Relaxed point defects in BiSiBO5 (P31)

Each is one defect in a periodic cell, named by the atoms that it adds and removes. Nearby atoms may have rearranged, and its site needn't be the most stable one. Unless it was free, the lattice is the bulk crystal's, which may come from another functional.

Be in place of one B atom (B8BeBi9O45Si9, charge -1), relaxed in r2SCAN:
72
Lattice="3.4 -5.8889 6.665 -6.7999 0 6.665 -3.4 -5.8889 -6.665" pbc="T T T"
O -3.834 -5.79 -5.998
B -3.833 -5.285 -4.648
O -3.223 -6.303 -3.8
Si -6.254 -5.855 -3.354
B -3.701 -6.552 -2.451
O -5.212 -6.753 -2.427
Bi -2.118 -3.555 -2.133
O -3.281 -7.921 -2.004
O -3.269 -5.493 -1.596
Si -1.964 -8.378 -1.112
B -9.451 -5.805 -0.178
Be -2.689 -5.818 -0.158
O -1.686 -7.119 -0.091
O -2.285 -9.54 -0.044
O -5.716 -8.248 -0.031
Bi -6.112 -5.93 0.012
O -5.624 -3.619 0.019
O -2.409 -2.368 0.001
O -8.443 -4.782 0.2
O -1.553 -4.703 0.205
O -3.964 -5.824 0.793
Si -5.345 -9.323 1.113
Si -1.935 -3.42 1.134
O 0.232 -9.826 2.114
O -6.893 -6.71 2.143
B -3.87 -5.277 2.105
O -3.142 -3.949 2.146
O -4.213 -8.95 2.182
Bi -1.981 -8.315 2.153
O -0.157 -6.748 2.204
O -0.822 -2.991 2.211
Bi -5.416 -2.425 2.232
O -1.815 -10.814 2.427
O -5.216 -4.839 2.61
O -3.242 -6.298 2.945
Si 0.568 -5.869 3.346
Si -6.245 -5.877 3.364
O -5.204 -6.727 4.329
B -3.703 -6.587 4.283
O -3.69 -10.929 4.399
O -7.669 -8.62 4.394
O -0.88 -8.57 4.431
O 1.617 -6.651 4.358
O -7.213 -5.2 4.44
O -0.349 -5.088 4.399
Bi -2.009 -3.396 4.434
O -4.238 -2.611 4.441
Bi -5.386 -9.334 4.466
O -6.691 -2.08 4.639
O -3.314 -7.971 4.68
O -3.161 -5.557 5.148
Si -1.992 -8.369 5.579
Si -5.384 -2.465 5.566
O -1.804 -7.035 6.545
B -2.674 -5.801 6.484
O -5.733 -8.272 6.637
Bi 0.544 -5.918 6.638
O -5.605 -3.642 6.632
O -5.247 -1.176 6.602
Bi -6.319 -5.93 6.66
O -1.658 -4.765 6.846
O -3.808 -5.836 7.373
Si -5.333 -9.333 7.785
B -3.838 -5.291 8.7
O -4.201 -8.968 8.849
O -0.221 -6.675 8.824
O -3.175 -3.937 8.762
Bi -5.376 -2.444 8.833
O -5.235 -4.922 9.096
O -3.254 -6.287 9.586
B -3.692 -6.579 10.934
O -3.088 -5.573 11.796

Be in place of one B atom (B8BeBi9O45Si9, charge +1), loosely relaxed in r2SCAN:
72
Lattice="3.4 -5.8889 6.665 -6.7999 0 6.665 -3.4 -5.8889 -6.665" pbc="T T T"
O -3.698 -6.022 -5.691
B -3.805 -5.256 -4.468
O -3.168 -5.961 -3.359
Si -6.301 -5.888 -3.354
O -5.278 -6.829 -2.443
B -3.832 -6.604 -2.271
Bi -1.92 -3.328 -2.221
O -3.337 -7.938 -1.887
Si -1.931 -8.43 -1.14
O -3.584 -5.588 -1.142
O -1.445 -7.149 -0.252
O -5.814 -8.269 -0.065
B -9.484 -5.861 -0.052
Be -2.346 -5.914 -0.066
O -5.77 -3.584 -0.05
O -2.219 -2.362 -0.065
O -2.208 -9.553 -0.014
Bi -6.375 -5.905 -0.022
O -3.899 -6.096 0.269
O -8.473 -4.809 0.278
O -1.42 -4.765 0.359
Si -1.873 -3.404 1.12
O -3.287 -3.818 1.916
O 0.123 -9.737 2.011
Bi -5.457 -2.27 2.141
O -4.249 -8.96 2.167
Bi -1.886 -8.447 2.186
O -0.146 -6.801 2.165
O -7.002 -6.659 2.157
O -0.858 -2.984 2.295
B -3.91 -4.975 2.356
O -1.838 -10.806 2.502
O -5.281 -4.789 2.526
O -3.282 -6.07 2.879
Si 0.55 -5.908 3.307
Si -6.291 -5.847 3.347
O -5.214 -6.749 4.224
B -3.722 -6.558 4.225
O -7.74 -8.747 4.292
O 1.594 -6.775 4.272
O -4.269 -2.644 4.324
O -3.779 -11.021 4.421
Bi -5.396 -9.302 4.383
O -0.858 -8.66 4.386
O -0.295 -5.106 4.404
O -3.257 -7.932 4.514
O -7.137 -5.1 4.48
Bi -1.975 -3.382 4.519
O -6.701 -2.077 4.689
O -3.235 -5.579 5.173
Si -1.993 -8.383 5.497
Si -5.328 -2.485 5.528
O -1.713 -7.035 6.431
O -5.622 -8.278 6.547
B -2.632 -5.837 6.463
O -5.142 -1.154 6.503
Bi 0.58 -5.913 6.613
O -5.507 -3.627 6.643
Bi -6.19 -5.949 6.653
O -1.64 -4.76 6.801
O -3.673 -5.986 7.463
Si -1.962 -3.429 7.741
Si -5.363 -9.299 7.763
B -3.792 -5.308 8.733
O -3.223 -3.922 8.699
O -0.241 -6.643 8.763
Bi -5.332 -2.549 8.806
O -4.301 -8.906 8.908
O -5.224 -4.978 9.057
O -3.173 -6.179 9.729
B -3.712 -6.557 11.026
O -3.315 -5.58 12.004

Be in place of one B atom (B8BeBi9O45Si9, atomic moments summing to 0.9 μB), loosely relaxed in r2SCAN:
72
Lattice="3.4 -5.8889 6.665 -6.7999 0 6.665 -3.4 -5.8889 -6.665" pbc="T T T"
O -3.799 -5.872 -5.917
B -3.827 -5.271 -4.605
O -3.188 -6.223 -3.692
Si -6.27 -5.865 -3.361
O -5.233 -6.782 -2.443
B -3.744 -6.566 -2.39
Bi -2.062 -3.471 -2.132
O -3.311 -7.931 -1.955
O -3.342 -5.506 -1.502
Si -1.955 -8.389 -1.119
B -9.452 -5.822 -0.151
O -5.726 -8.236 -0.051
O -1.637 -7.126 -0.119
Be -2.623 -5.843 -0.122
O -2.237 -9.549 -0.035
Bi -6.231 -5.928 -0.005
O -5.635 -3.621 -0.004
O -2.36 -2.366 -0.039
O -8.443 -4.793 0.223
O -1.523 -4.71 0.237
O -3.92 -5.883 0.84
Si -5.342 -9.317 1.088
Si -1.914 -3.402 1.125
O 0.192 -9.793 2.069
Bi -1.927 -8.4 2.142
O -6.928 -6.678 2.12
B -3.877 -5.201 2.113
O -3.176 -3.891 2.089
O -4.207 -8.961 2.159
O -0.154 -6.757 2.175
O -0.826 -2.967 2.226
Bi -5.42 -2.4 2.218
O -1.813 -10.806 2.461
O -5.234 -4.813 2.585
O -3.223 -6.214 2.954
Si -6.264 -5.858 3.342
Si 0.561 -5.877 3.323
O -5.222 -6.761 4.26
O 1.602 -6.694 4.321
B -3.742 -6.604 4.27
O -3.714 -10.969 4.414
Bi -5.401 -9.331 4.44
O -7.695 -8.633 4.355
O -0.871 -8.589 4.405
O -7.2 -5.18 4.446
O -0.341 -5.089 4.386
Bi -1.995 -3.362 4.436
O -4.253 -2.607 4.397
O -3.318 -7.977 4.644
O -6.707 -2.078 4.663
O -3.227 -5.572 5.152
Si -1.992 -8.378 5.545
Si -5.371 -2.47 5.551
O -1.77 -7.029 6.484
B -2.66 -5.818 6.47
O -5.714 -8.283 6.596
Bi -6.318 -5.937 6.649
Bi 0.526 -5.917 6.617
O -5.58 -3.632 6.635
O -5.194 -1.161 6.557
O -1.661 -4.76 6.812
O -3.766 -5.892 7.392
Si -5.337 -9.319 7.774
B -3.823 -5.293 8.701
O -3.194 -3.923 8.72
O -0.222 -6.661 8.792
Bi -5.345 -2.489 8.82
O -4.229 -8.949 8.864
O -5.227 -4.931 9.084
O -3.226 -6.249 9.625
B -3.705 -6.573 10.955
O -3.157 -5.564 11.85
